Relaxed structures from a DFT study of the Ga vacancy at the As core of the 90° Shockley partial in GaAs (F-43m)

They can include metastable forms and reference structures, such as a clean host or a free molecule. Learned potentials proposed many of the starting structures, and made any amorphous part.

The defect in the dipole's cell (As288Ga287, charge -1), relaxed in r2SCAN:
575
Lattice="19.6274 -19.6999 0.0151 21.968 19.6999 -0.0305 0 0 16.0337" pbc="T T T"
Ga 22.721 -15.993 0.009
As 22.624 -13.537 0.006
Ga 18.001 -12.708 0.007
As 10.983 -10.251 0.013
As 17.969 -10.247 0.005
Ga 20.287 -9.432 0.004
As 20.319 -6.974 0.005
As 27.201 -6.985 0.001
Ga 22.637 -6.151 0.003
Ga 29.506 -6.178 0.023
Ga 8.597 -6.125 0.013
As 36.197 -3.765 0.015
As 8.504 -3.662 0.015
As 22.752 -3.695 -0.002
As 29.545 -3.735 0.029
Ga 3.807 -2.872 0.013
Ga 18.186 -2.866 0.001
Ga 25.074 -2.864 0
As 18.528 -0.421 0
Ga 27.955 0.328 0.015
Ga 1.104 0.417 0.019
As 35.457 2.847 -0.009
As 21.154 2.87 -0.005
As 14.361 3.005 -0.006
Ga 23.497 3.694 -0.003
Ga 16.649 3.759 -0.001
As 30.619 6.085 0.017
As 16.714 6.194 0.008
As 23.596 6.154 -0.004
Ga 19.012 6.996 -0.001
Ga 25.934 6.955 0.002
Ga 32.946 6.955 -0.008
As 12.133 9.424 -0.006
As 19.025 9.443 0.006
As 25.955 9.423 -0.004
Ga 14.425 10.237 0.034
Ga 28.282 10.243 0.006
Ga 21.325 10.264 -0.005
As 21.279 12.72 -0.006
As 28.25 12.715 -0.009
Ga 16.672 13.496 0.004
Ga 23.583 13.538 -0.012
As 23.471 15.996 -0.02
Ga 18.826 16.806 -0.011
As 3.454 -0.418 0.07
Ga 7.901 0.413 0.063
Ga 30.662 3.581 0.089
As 14.387 12.678 0.086
Ga 31.803 -2.81 0.259
Ga 13.895 0.622 0.257
As 32.188 -0.347 0.941
Ga 11.636 0.617 1.316
As 34.633 -0.541 1.763
Ga 12.174 -6.058 1.943
As 12.235 -3.57 1.856
Ga 24.341 0.406 1.933
As 10.971 2.937 1.9
Ga 8.706 7.023 1.949
As 16.979 -16.815 2.008
Ga 19.279 -15.987 2.014
As 19.169 -13.534 2.01
As 26.048 -13.5 1.989
Ga 14.484 -12.73 2.01
Ga 21.471 -12.715 2.008
As 21.435 -10.262 2.006
As 14.473 -10.249 2.004
As 28.309 -10.248 1.992
Ga 30.617 -9.481 2.006
Ga 9.818 -9.402 2.024
Ga 16.804 -9.426 2.012
Ga 23.736 -9.434 2.007
As 30.6 -7.057 2.017
As 16.839 -6.958 2.017
As 23.761 -6.988 2.005
As 9.827 -6.904 2.012
Ga 26.065 -6.178 2.003
Ga 19.176 -6.149 2.011
As 5.023 -3.677 2.025
As 19.3 -3.689 2.016
As 26.143 -3.739 1.997
Ga 35.04 -2.957 2.015
Ga 21.641 -2.859 2.002
Ga 28.416 -2.867 2.003
Ga 14.675 -2.814 1.98
As 29.078 -0.538 1.954
As 21.972 -0.413 1.984
Ga 17.496 0.423 2.027
Ga 39.259 0.429 1.977
As 31.85 2.62 2.02
As 4.239 2.874 1.999
As 17.722 2.878 2.004
As 24.665 2.857 1.983
Ga 27.064 3.63 1.986
Ga 34.14 3.602 1.976
Ga 20.034 3.7 2.002
Ga 6.491 3.762 1.961
Ga 13.217 3.828 1.973
As 27.109 6.111 1.995
As 34.129 6.103 1.982
As 13.273 6.246 2.004
As 20.136 6.156 2.002
Ga 29.463 6.906 2.034
Ga 15.578 7 2.012
Ga 22.45 6.981 2
As 15.578 9.436 2.029
As 22.477 9.441 2
As 29.471 9.408 2.007
Ga 17.87 10.254 2.01
Ga 24.795 10.26 1.998
As 17.824 12.7 2.011
As 24.762 12.724 1.995
Ga 20.11 13.53 1.999
Ga 27.08 13.557 1.998
As 19.995 15.983 1.989
Ga 22.276 16.815 1.982
As 21.957 19.273 1.983
Ga 32.863 -6.205 2.114
Ga 7.341 -2.802 2.061
As 15.196 -0.398 2.062
Ga 4.64 0.426 2.062
As 7.028 -0.346 2.2
As 32.781 -3.768 2.261
As 11.757 -0.362 3.65
Ga 27.759 0.308 3.816
Ga 11.176 -2.758 3.914
As 38.063 -0.419 3.925
Ga 35.659 0.416 3.859
Ga 9.86 3.812 3.93
As 9.849 6.24 3.946
As 20.438 -16.824 4.016
Ga 22.726 -15.991 4.019
As 15.68 -13.541 4.01
As 22.618 -13.542 4.013
Ga 17.996 -12.718 4.013
Ga 24.908 -12.716 4.008
As 10.982 -10.274 4.019
As 17.97 -10.258 4.011
As 24.865 -10.273 4.009
Ga 27.16 -9.467 4.001
Ga 13.301 -9.395 4.002
Ga 20.287 -9.439 4.011
As 20.323 -6.983 4.01
As 27.159 -7.04 4.008
As 13.32 -6.902 3.982
Ga 29.464 -6.293 4.021
Ga 22.637 -6.153 4.007
Ga 15.676 -6.111 4.019
Ga 8.67 -6.016 4.023
As 29.439 -3.894 3.988
As 22.753 -3.701 4.004
As 36.208 -3.742 4.019
As 15.772 -3.642 4.029
As 8.693 -3.503 4.028
Ga 3.781 -2.885 4.017
Ga 25.072 -2.876 3.993
Ga 18.156 -2.848 4.017
As 3.445 -0.427 4.016
As 25.397 -0.437 3.95
Ga 1.12 0.421 3.996
Ga 20.876 0.419 4.017
As 28.202 2.758 3.996
As 14.293 2.882 3.961
As 21.167 2.87 4
As 35.414 2.869 3.972
As 7.576 2.997 3.988
Ga 30.659 3.427 4.036
Ga 16.591 3.697 4.003
Ga 23.513 3.689 3.985
Ga 37.74 3.696 3.976
As 30.632 5.992 4.025
As 16.686 6.151 4.013
As 23.609 6.154 3.996
Ga 32.939 6.922 3.991
Ga 12.14 7.031 4.005
Ga 18.99 6.968 4.005
Ga 25.947 6.964 3.991
As 19.012 9.421 4.008
As 25.977 9.441 3.996
As 12.128 9.456 4.012
Ga 14.431 10.232 4.033
Ga 21.313 10.251 4.004
Ga 28.31 10.28 4.001
As 21.269 12.707 4.001
As 28.307 12.771 3.995
Ga 16.672 13.512 4.016
Ga 23.572 13.527 3.995
As 23.452 15.984 3.987
Ga 18.827 16.83 3.982
As 18.516 -0.403 4.07
Ga 14.059 0.413 4.052
As 14.401 12.663 4.067
Ga 31.603 -2.888 4.29
Ga 8.061 0.609 4.275
As 31.042 -0.498 4.715
Ga 10.315 0.608 5.338
As 28.822 -0.65 5.801
As 34.755 -0.473 5.929
Ga 39.241 0.418 5.93
As 10.947 2.929 5.911
As 16.958 -16.824 6.014
Ga 19.266 -15.998 6.019
As 19.16 -13.542 6.02
As 26.045 -13.502 6.025
Ga 14.501 -12.71 6.012
Ga 21.465 -12.723 6.019
As 21.428 -10.268 6.018
As 28.309 -10.255 6.005
As 14.482 -10.238 6.003
Ga 30.61 -9.468 6.033
Ga 9.818 -9.41 6.021
Ga 16.811 -9.426 6.013
Ga 23.729 -9.443 6.011
As 16.849 -6.964 6.009
As 23.748 -6.998 6.014
As 30.601 -7.045 6.04
As 9.826 -6.912 6.024
Ga 19.183 -6.151 6.012
Ga 26.053 -6.203 6.012
Ga 12.169 -6.06 6.005
As 26.111 -3.766 6.013
As 4.998 -3.706 6.013
As 19.31 -3.694 6.009
As 12.223 -3.567 6.003
Ga 28.414 -3.042 5.991
Ga 21.65 -2.864 6.008
Ga 35.057 -2.928 6.017
Ga 7.306 -2.824 6.012
As 21.998 -0.42 6.008
Ga 4.473 0.422 6.048
Ga 24.339 0.418 5.969
As 4.234 2.88 6.01
As 17.703 2.873 6.011
As 24.649 2.866 5.993
Ga 13.238 3.728 5.972
Ga 20.028 3.69 6.001
Ga 27.028 3.653 5.965
Ga 34.228 3.665 6.019
Ga 6.498 3.761 6.018
As 20.131 6.15 6.008
As 27.1 6.125 5.995
As 34.154 6.138 5.999
As 13.26 6.175 5.993
Ga 29.454 6.911 6
Ga 8.709 7.011 5.967
Ga 15.558 6.98 6.015
Ga 22.448 6.97 5.999
As 15.569 9.422 6.034
As 22.473 9.431 6.004
As 29.469 9.409 6.001
Ga 17.867 10.236 6.01
Ga 24.792 10.245 5.999
As 17.828 12.681 6.007
As 24.752 12.708 5.997
Ga 20.109 13.533 6.002
Ga 27.068 13.535 5.992
As 19.994 15.99 5.988
Ga 22.277 16.822 5.99
As 21.973 19.283 5.967
Ga 32.891 -6.255 6.094
Ga 14.635 -2.785 6.056
As 6.763 -0.407 6.095
Ga 17.331 0.428 6.069
As 31.927 2.767 6.136
As 32.839 -3.832 6.161
As 14.932 -0.333 6.196
Ga 32.469 0.333 6.459
As 10.192 -0.391 7.655
Ga 10.817 -2.785 7.914
As 25.495 -0.426 7.945
Ga 27.899 0.385 7.888
Ga 35.91 0.379 7.882
Ga 9.875 3.779 7.929
As 20.432 -16.826 8.025
Ga 22.721 -15.994 8.026
As 15.678 -13.535 8.022
As 22.624 -13.538 8.023
Ga 17.995 -12.713 8.025
Ga 24.905 -12.676 8.017
As 10.98 -10.262 8.031
As 17.966 -10.251 8.023
As 24.878 -10.235 8.017
Ga 13.31 -9.422 8.01
Ga 20.285 -9.433 8.022
Ga 27.182 -9.431 8.009
As 20.319 -6.975 8.022
As 27.201 -6.989 8.018
As 13.35 -6.945 7.989
Ga 22.638 -6.151 8.02
Ga 29.508 -6.195 8.042
Ga 8.595 -6.127 8.028
Ga 15.698 -6.141 8.016
As 36.213 -3.788 8.006
As 8.502 -3.664 8.031
As 15.824 -3.682 8.012
As 22.755 -3.693 8.02
As 29.561 -3.748 8.036
Ga 3.805 -2.874 8.028
Ga 18.186 -2.866 8.017
Ga 25.08 -2.866 8.011
As 18.534 -0.421 8.014
As 38.218 -0.437 7.97
Ga 1.104 0.415 8.034
Ga 20.866 0.421 7.993
As 28.197 2.831 7.975
As 35.444 2.82 8.012
As 7.63 2.885 8
As 21.157 2.87 8.007
As 14.362 3.006 8.009
Ga 23.5 3.694 7.996
Ga 37.748 3.703 8.002
Ga 16.649 3.763 8.014
As 30.609 6.084 8.029
As 9.843 6.21 7.965
As 16.712 6.2 8.022
As 23.597 6.152 8.006
Ga 32.942 6.941 8.003
Ga 12.141 6.99 7.995
Ga 19.011 6.998 8.013
Ga 25.935 6.952 8.002
As 12.133 9.417 8.006
As 19.022 9.445 8.019
As 25.956 9.42 8.006
Ga 14.428 10.223 8.045
Ga 28.284 10.234 8.008
Ga 21.323 10.264 8.009
As 21.276 12.72 8.007
As 28.25 12.708 8.001
Ga 16.68 13.475 8.011
Ga 23.581 13.536 8.003
As 23.468 15.994 7.995
Ga 18.835 16.799 8
As 3.454 -0.42 8.087
Ga 7.9 0.411 8.079
Ga 30.606 3.592 8.063
As 14.395 12.657 8.087
Ga 31.876 -3.012 8.241
Ga 13.895 0.623 8.273
As 32.441 -0.633 8.771
Ga 11.636 0.616 9.33
As 34.733 -0.619 9.785
As 12.234 -3.57 9.871
Ga 24.327 0.418 9.948
As 10.972 2.936 9.916
As 16.983 -16.819 10.025
Ga 19.283 -15.987 10.03
As 19.169 -13.534 10.026
As 26.047 -13.504 10.006
Ga 14.467 -12.752 10.028
Ga 21.472 -12.713 10.024
As 14.464 -10.265 10.022
As 21.438 -10.259 10.023
As 28.307 -10.256 10.009
Ga 30.617 -9.501 10.022
Ga 9.818 -9.4 10.038
Ga 16.796 -9.436 10.029
Ga 23.74 -9.43 10.024
As 30.605 -7.08 10.032
As 16.835 -6.965 10.034
As 23.767 -6.98 10.023
As 9.826 -6.904 10.028
Ga 19.172 -6.152 10.028
Ga 26.074 -6.171 10.019
Ga 12.173 -6.057 9.959
As 5.021 -3.681 10.039
As 19.298 -3.691 10.034
As 26.164 -3.718 10.017
Ga 35.1 -3.038 10.038
Ga 21.638 -2.859 10.019
Ga 28.474 -2.936 10.035
Ga 14.675 -2.812 9.996
As 28.786 -0.482 9.972
As 21.966 -0.411 10.002
Ga 17.498 0.425 10.041
Ga 39.263 0.426 9.993
As 4.239 2.872 10.015
As 17.724 2.881 10.019
As 24.649 2.865 10
Ga 34.15 3.556 10.016
Ga 20.037 3.702 10.016
Ga 27.032 3.65 10.005
Ga 6.491 3.758 9.977
Ga 13.217 3.827 9.989
As 27.098 6.124 10.01
As 34.102 6.065 10.004
As 13.274 6.245 10.021
As 20.136 6.158 10.017
Ga 29.447 6.928 10.039
Ga 8.704 7.016 9.965
Ga 15.578 7 10.03
Ga 22.452 6.979 10.014
As 15.577 9.435 10.049
As 22.477 9.44 10.015
As 29.466 9.42 10.02
Ga 17.871 10.249 10.027
Ga 24.796 10.255 10.012
As 17.825 12.694 10.029
As 24.761 12.721 10.009
Ga 20.111 13.525 10.016
Ga 27.08 13.553 10.01
As 19.996 15.978 10.006
Ga 22.277 16.811 9.999
As 21.96 19.27 10.001
Ga 32.889 -6.291 10.143
Ga 7.34 -2.804 10.076
As 15.198 -0.397 10.077
Ga 4.639 0.424 10.078
As 31.709 2.76 10.132
As 7.027 -0.348 10.217
As 32.846 -3.869 10.274
Ga 31.035 0.379 10.491
As 11.758 -0.361 11.665
Ga 11.177 -2.757 11.929
As 38.072 -0.429 11.943
Ga 27.657 0.386 11.937
Ga 35.676 0.406 11.924
Ga 9.861 3.809 11.947
As 20.442 -16.826 12.032
Ga 22.729 -15.992 12.034
As 15.676 -13.545 12.028
As 22.619 -13.542 12.029
Ga 17.995 -12.72 12.028
Ga 24.908 -12.717 12.024
As 10.982 -10.267 12.036
As 17.969 -10.259 12.028
As 24.865 -10.273 12.025
Ga 27.161 -9.471 12.017
Ga 13.301 -9.393 12.018
Ga 20.287 -9.439 12.027
As 20.324 -6.982 12.026
As 27.157 -7.042 12.025
As 13.32 -6.9 11.997
Ga 29.467 -6.324 12.034
Ga 22.638 -6.152 12.024
Ga 15.676 -6.111 12.035
Ga 8.67 -6.014 12.038
As 29.456 -3.916 12.028
As 22.754 -3.698 12.02
As 15.771 -3.642 12.045
As 8.693 -3.502 12.044
Ga 3.781 -2.888 12.034
Ga 25.075 -2.877 12.018
Ga 18.154 -2.847 12.033
As 3.445 -0.429 12.034
As 25.345 -0.425 11.99
Ga 1.121 0.419 12.014
Ga 20.871 0.422 12.037
As 28.162 2.816 12.037
As 14.294 2.883 11.977
As 21.165 2.873 12.019
As 35.418 2.854 12.006
As 7.576 2.995 12.005
Ga 16.593 3.698 12.02
Ga 23.508 3.693 12.014
Ga 37.749 3.693 11.991
As 9.849 6.237 11.963
As 16.687 6.152 12.032
As 23.606 6.157 12.016
Ga 32.942 6.935 12.017
Ga 12.141 7.026 12.023
Ga 18.991 6.969 12.023
Ga 25.944 6.966 12.019
As 12.13 9.449 12.031
As 19.012 9.421 12.028
As 25.975 9.442 12.015
Ga 21.314 10.249 12.022
Ga 28.305 10.285 12.019
As 21.269 12.705 12.02
As 28.306 12.775 12.011
Ga 16.681 13.491 12.045
Ga 23.572 13.525 12.012
As 23.451 15.981 12.006
Ga 18.839 16.819 12.007
As 36.224 -3.763 12.068
As 18.513 -0.403 12.086
Ga 14.06 0.414 12.067
Ga 30.589 3.598 12.136
As 30.601 6.089 12.072
Ga 14.436 10.217 12.067
As 14.41 12.646 12.119
Ga 31.664 -3.027 12.281
Ga 8.06 0.608 12.291
As 31.146 -0.629 12.811
Ga 10.315 0.608 13.354
As 28.847 -0.623 13.807
As 10.947 2.928 13.928
As 16.966 -16.824 14.028
Ga 19.272 -15.997 14.033
As 19.163 -13.54 14.035
As 26.046 -13.501 14.042
Ga 14.503 -12.707 14.031
Ga 21.467 -12.721 14.035
As 21.43 -10.266 14.034
As 28.311 -10.253 14.021
As 14.483 -10.235 14.019
Ga 9.818 -9.401 14.04
Ga 16.812 -9.424 14.029
Ga 23.732 -9.44 14.028
As 16.849 -6.963 14.025
As 23.752 -6.993 14.031
As 9.826 -6.906 14.04
Ga 19.183 -6.15 14.029
Ga 26.058 -6.196 14.031
Ga 12.17 -6.057 14.021
As 26.12 -3.756 14.031
As 4.999 -3.705 14.031
As 19.307 -3.694 14.024
As 12.223 -3.565 14.019
Ga 28.425 -3.027 14.018
Ga 21.646 -2.864 14.026
Ga 7.307 -2.824 14.029
As 34.749 -0.473 13.971
As 21.983 -0.419 14.032
Ga 24.316 0.425 14.026
Ga 39.239 0.417 13.956
As 4.235 2.881 14.027
As 17.703 2.872 14.029
As 24.64 2.871 14.026
Ga 13.239 3.727 13.99
Ga 20.028 3.69 14.022
Ga 27.017 3.658 14.042
Ga 34.223 3.675 14.043
Ga 6.499 3.761 14.035
As 20.131 6.15 14.027
As 27.093 6.132 14.03
As 34.155 6.145 14.019
As 13.261 6.174 14.013
Ga 8.71 7.012 13.983
Ga 15.56 6.976 14.039
Ga 22.449 6.97 14.022
As 22.474 9.431 14.024
As 29.461 9.437 14.032
Ga 17.869 10.235 14.035
Ga 24.792 10.246 14.02
As 17.83 12.68 14.041
As 24.753 12.709 14.015
Ga 20.111 13.532 14.024
Ga 27.069 13.535 14.011
As 19.996 15.989 14.017
Ga 22.279 16.821 14.011
As 21.972 19.282 13.986
Ga 30.614 -9.469 14.05
As 30.602 -7.044 14.062
Ga 32.884 -6.234 14.134
Ga 35.051 -2.927 14.051
Ga 14.635 -2.784 14.072
As 6.764 -0.407 14.113
Ga 4.474 0.422 14.064
Ga 17.329 0.428 14.086
As 31.912 2.795 14.129
Ga 29.436 6.952 14.059
As 15.572 9.418 14.065
As 14.931 -0.332 14.212
As 32.824 -3.796 14.253
Ga 32.505 0.389 14.592
As 10.194 -0.39 15.672
Ga 10.819 -2.785 15.931
Ga 35.893 0.399 15.932
Ga 9.875 3.781 15.946
As 20.432 -16.825 16.042
As 15.686 -13.527 16.038
Ga 24.905 -12.674 16.033
As 24.879 -10.234 16.034
Ga 13.313 -9.416 16.027
Ga 27.184 -9.427 16.024
As 13.351 -6.94 16.005
Ga 15.7 -6.139 16.032
As 15.824 -3.68 16.029
As 25.514 -0.433 15.961
As 38.203 -0.432 15.992
Ga 20.858 0.421 16.019
As 28.236 2.8 16.005
As 7.63 2.888 16.017
Ga 37.757 3.712 16.01
As 9.843 6.213 15.982
Ga 12.142 6.994 16.014
